Relaxed structures: P63/mmc Na3P(0001) on R-3 ZnTiO3(0001)

1 cell of Na3P(0001) on 1 of ZnTiO3(0001), with [1-210] along [1-210]; the film is strained by +3.5% and +3.5% in the plane and −0.8% along its normal. The learned potential PET-MAD placed the film on the substrate, for up to three pairs of terminations. DFT then relaxed up to 6 Å on each side of the interface, with the rest of the substrate held and the rest of the film rigid, and the same atoms of each slab alone.

The interface (18 Na, 24 O, 6 P, 8 Ti and 8 Zn atoms), relaxed in r2SCAN+rVV10:
64
Lattice="5.0694 0 0 -2.5347 4.3902 0 0 0 56" pbc="T T F"
Zn 2.531 4.39 6.829
O 3.213 0.046 7.06
O 0.966 1.579 7.062
O 3.417 2.761 7.061
Ti -0.003 2.925 7.886
Ti 2.533 1.462 8.373
O -0.863 1.6 9.239
O 1.575 2.839 9.242
O -0.716 4.333 9.241
Zn 2.534 4.388 10.102
Zn 0 2.926 10.82
O 3.517 0.088 11.662
O 0.852 1.301 11.662
O 3.235 3.002 11.662
Ti 2.535 1.463 12.478
Ti 0 0 13.039
O 1.682 0.163 13.854
O 4.087 1.375 13.854
O 1.835 2.852 13.854
Zn 0 2.927 14.686
Zn 2.535 1.463 15.437
O 0.7 1.538 16.27
O -1.553 3.015 16.27
O 0.852 4.227 16.27
Ti 0 0 17.085
Ti 0 2.927 17.646
O -0.7 1.389 18.461
O 1.682 3.09 18.461
O -0.982 4.302 18.461
Zn 2.535 1.464 19.278
Zn 0 0.001 20.053
O 3.231 0.056 20.871
O 0.966 1.566 20.871
O 3.406 2.772 20.871
Ti -0.001 2.928 21.734
Ti 2.534 1.465 22.205
O -0.894 1.611 23.078
O 1.587 2.813 23.08
O -0.695 4.361 23.079
Zn -0.001 0.002 23.883
Na -0.001 2.929 24.728
Na 2.531 1.469 25.546
P -0.003 0.006 26.208
Na -0.007 2.942 27.609
Na -0.007 0.015 29.005
Na 2.528 1.481 30.475
P -0.006 2.944 30.476
Na -0.007 0.017 31.952
Na -0.007 2.943 33.334
P -0.007 0.017 34.809
Na 2.527 1.48 34.808
Na -0.007 2.943 36.285
Na -0.007 0.017 37.667
Na 2.528 1.481 39.142
P -0.006 2.944 39.143
Na -0.007 0.017 40.619
Na -0.007 2.943 42.001
P -0.007 0.017 43.476
Na 2.527 1.48 43.475
Na -0.014 2.93 44.965
Na 5.061 0.006 46.309
Na 2.529 1.479 47.769
P -0.008 2.946 47.85
Na -0.009 0.018 49.246

The strained slab of P63/mmc Na3P(0001) alone (18 Na and 6 P atoms), relaxed in r2SCAN+rVV10:
24
Lattice="5.0694 0 0 -2.5347 4.3902 0 0 0 38.4" pbc="T T F"
Na -0.011 2.973 6.935
P -0.012 0.042 8.332
Na 2.523 1.505 8.413
Na -0.01 2.967 9.868
Na -0.01 0.041 11.207
Na 2.522 1.504 12.694
P -0.011 2.967 12.695
Na -0.013 0.04 14.171
Na -0.013 2.967 15.553
P -0.012 0.04 17.028
Na 2.522 1.504 17.027
Na -0.013 2.967 18.504
Na -0.013 0.04 19.886
Na 2.522 1.504 21.361
P -0.011 2.967 21.362
Na -0.013 0.04 22.837
Na -0.013 2.967 24.22
P -0.012 0.04 25.695
Na 2.522 1.504 25.694
Na -0.02 2.953 27.184
Na -0.014 0.029 28.528
Na 2.523 1.503 29.988
P -0.014 2.97 30.069
Na -0.015 0.042 31.465
